Relaxed structures from a DFT study of F on C's site in TiC (Fm-3m)

They can include metastable forms and reference structures, such as a clean host or a free molecule. Learned potentials proposed many of the starting structures, and made any amorphous part.

A periodic cell (C63FTi64), relaxed in PBEsol:
128
Lattice="0 8.5862 8.5862 8.5862 0 8.5862 8.5862 8.5862 0" pbc="T T T"
Ti 0.002 0.002 0.002
Ti 4.29 4.289 0.002
F 2.146 2.146 2.146
C 4.282 4.282 2.145
C 6.439 6.439 2.145
C 8.596 8.595 2.145
Ti 4.29 0.002 4.289
C 4.282 2.146 4.282
Ti 0.003 4.289 4.289
C 2.146 4.282 4.282
Ti 4.29 4.289 4.289
C 6.441 4.293 4.293
Ti 8.585 4.293 4.293
C 4.293 6.44 4.293
Ti 6.439 6.439 4.294
C 8.585 6.437 4.293
Ti 4.294 8.584 4.293
C 6.438 8.584 4.293
Ti 8.589 8.588 4.289
C 10.732 8.595 4.281
C 8.596 10.732 4.281
Ti 10.732 10.732 4.421
C 6.439 2.146 6.438
C 4.293 4.293 6.44
Ti 6.439 4.294 6.438
C 8.585 4.293 6.437
C 2.146 6.439 6.438
Ti 4.295 6.439 6.438
C 6.439 6.439 6.438
Ti 8.584 6.439 6.438
C 10.732 6.439 6.438
C 4.293 8.584 6.437
Ti 6.439 8.583 6.438
C 8.585 8.584 6.44
C 12.88 8.584 6.44
C 6.439 10.732 6.438
C 10.732 10.732 6.436
C 8.585 12.879 6.44
Ti 10.732 8.576 6.453
Ti 8.577 10.732 6.453
Ti 12.888 10.732 6.453
Ti 10.732 12.887 6.453
C 8.596 2.146 8.595
Ti 4.294 4.293 8.584
C 6.438 4.293 8.584
Ti 8.589 4.289 8.588
C 10.732 4.282 8.595
C 4.293 6.437 8.584
Ti 6.439 6.439 8.583
C 8.585 6.44 8.584
C 12.88 6.44 8.584
Ti 10.732 6.453 8.576
C 2.146 8.595 8.595
Ti 4.29 8.588 8.588
C 6.441 8.584 8.584
Ti 8.585 8.584 8.584
C 10.732 8.584 8.583
Ti 12.88 8.584 8.584
C 15.024 8.584 8.584
C 4.282 10.732 8.595
Ti 6.454 10.732 8.576
C 8.584 10.732 8.583
Ti 10.732 10.732 8.597
C 12.881 10.732 8.583
Ti 15.011 10.732 8.576
C 6.441 12.879 8.584
Ti 8.585 12.879 8.584
C 10.732 12.88 8.583
C 8.585 15.023 8.584
Ti 10.732 15.01 8.576
C 8.596 4.282 10.731
Ti 10.732 4.421 10.731
C 6.439 6.439 10.731
C 10.732 6.436 10.731
Ti 8.577 6.453 10.731
Ti 12.888 6.453 10.731
C 4.282 8.595 10.731
Ti 6.454 8.576 10.731
C 8.584 8.584 10.731
Ti 10.732 8.597 10.731
C 12.881 8.584 10.731
Ti 15.011 8.576 10.731
Ti 4.422 10.732 10.732
C 6.437 10.732 10.731
Ti 8.597 10.732 10.731
C 10.732 10.732 10.731
Ti 12.867 10.732 10.731
C 15.028 10.732 10.731
Ti 17.043 10.732 10.731
Ti 6.454 12.887 10.731
C 8.584 12.88 10.731
Ti 10.732 12.867 10.731
C 12.881 12.88 10.731
Ti 15.011 12.887 10.731
Ti 8.577 15.01 10.731
C 10.732 15.027 10.731
Ti 12.888 15.01 10.731
Ti 10.732 17.042 10.731
C 8.585 6.44 12.879
Ti 10.732 6.453 12.887
C 6.441 8.584 12.879
Ti 8.585 8.584 12.879
C 10.732 8.583 12.88
Ti 6.454 10.732 12.887
C 8.584 10.732 12.88
Ti 10.732 10.732 12.866
C 12.881 10.732 12.88
Ti 15.011 10.732 12.887
C 10.732 12.88 12.88
Ti 12.88 12.879 12.879
C 15.024 12.879 12.879
Ti 10.732 15.01 12.887
C 12.88 15.023 12.879
Ti 15.025 15.025 12.88
C 8.585 8.584 15.023
Ti 10.732 8.576 15.01
Ti 8.577 10.732 15.01
C 10.732 10.732 15.027
Ti 12.888 10.732 15.01
Ti 10.732 12.887 15.01
C 12.88 12.879 15.023
Ti 15.025 12.88 15.025
Ti 12.881 15.025 15.025
C 15.025 15.025 15.025
Ti 17.17 15.025 15.025
Ti 15.025 17.169 15.025
Ti 10.732 10.732 17.043
Ti 15.025 15.025 17.169
